Relaxed surfaces of Pt2InSbSe2 (P21)

Miller indices refer to the conventional cell with roughly a = 6.3 Å, b = 6.3 Å, c = 6.3 Å, beta = 90.2°. A slab's termination, or an adsorbate's site, needn't be the most stable one. Unless it was free, the lattice is the bulk crystal's, which may come from another functional.

A (001) slab (4 In, 8 Pt, 4 Sb and 8 Se atoms), relaxed in r2SCAN:
24
Lattice="6.3296 0 0 0 6.3078 0 0 0 25.4591" pbc="T T F"
Se 2.383 0.921 7.032
Se 0.907 4.101 7.347
Pt 3.123 3.138 7.989
Pt 0.204 0.08 8.128
Sb 5.543 2.456 8.63
In 3.871 5.631 8.638
In 2.22 2.268 10.393
Sb 0.626 5.439 10.453
Pt 6.083 3.096 11.143
Pt 2.996 6.185 11.184
Se 5.306 0.691 11.856
Se 3.709 3.843 11.926
Se 2.067 0.689 13.533
Se 0.47 3.845 13.603
Pt 2.781 3.031 14.275
Pt 6.023 6.25 14.316
Sb 5.15 2.285 15.006
In 3.556 5.422 15.066
In 1.905 2.477 16.821
Sb 0.233 5.61 16.829
Pt 5.572 3.234 17.331
Pt 2.653 6.292 17.47
Se 4.869 0.947 18.112
Se 3.393 4.075 18.427
